PbZrTi2O7 (P21/m)

PbZrTi2O7 was built from PbZr3O7 (P21/m; itself a constructed crystal) by replacing 66.7% of the Zr by Hf in an ordered pattern, then replacing Hf by Ti.

HSE06: hybrid DFT (VASP), gave the structure
r2SCAN: meta-GGA DFT (VASP), relaxed for itself
MACE-MPA-0: machine-learned potential, relaxed for itself

Computing times, on virtual CPUs of a shared Intel Xeon server
Method | k-points | One run
HSE06 (VASP) | 2×3×1 | 8.1 min on 12 CPUs
r2SCAN (VASP) | 3×5×2 | 7.3 min on 2 CPUs
r2SCAN+rVV10 (VASP) | 3×5×2 | 7.5 min on 2 CPUs
MS0 (VASP) | 3×5×2 | 9.5 min on 2 CPUs
MACE-MPA-0 | n/a | under 1 s on 1 CPU
One run is the wall time to compute the 22-atom cell from scratch, at fixed geometry with those k-points, plus any analysis of its bands, orbitals and charges, which differs between methods. Semilocal runs correct the energies, forces and stresses of HSE06 (VASP) for a coarse k-mesh, and a single run's time leaves them out.

Spin-orbit coupling is left out of the properties listed below, though the crystal holds Pb. The HSE06 k-mesh is coarse, which can put its gap about 0.1 eV off.

The crystal is monoclinic, P21/m (No. 11), with a = 6.772 Å, b = 3.849 Å, c = 11.080 Å, β = 99.7°. Its sites are O 2e (0.928, 1/4, 0.1518), 2e (0.178, 3/4, 0.5597), 2e (0.225, 3/4, 0.0910), 2e (0.552, 1/4, 0.2156), 2e (0.478, 1/4, 0.5698), 2e (0.636, 3/4, 0.0277), 2e (0.255, 1/4, 0.3299); Ti 2e (0.680, 1/4, 0.0765), 2e (0.541, 1/4, 0.4019); Zr 2e (0.236, 1/4, 0.1486); Pb 2e (0.002, 1/4, 0.6394).

Property | HSE06 | r2SCAN | MACE-MPA-0
Band gap (eV) | 3.54 | 2.43 | n/a
Formation energy (eV/atom) | −2.962 | −3.098 | −2.939
Volume per atom (Å³) | 12.94 | 13.02 | 13.46
Bulk modulus (GPa) | n/a | n/a | 118
Harmonic-mean electron mass (m_e) | n/a | 4.514 | n/a
Harmonic-mean hole mass (m_e) | n/a | 1.83 | n/a

In HSE06 the gap is indirect; the conduction edge is mainly Ti d.

At 0 K, MACE-MPA-0 finds no imaginary vibration in a supercell of 44 atoms.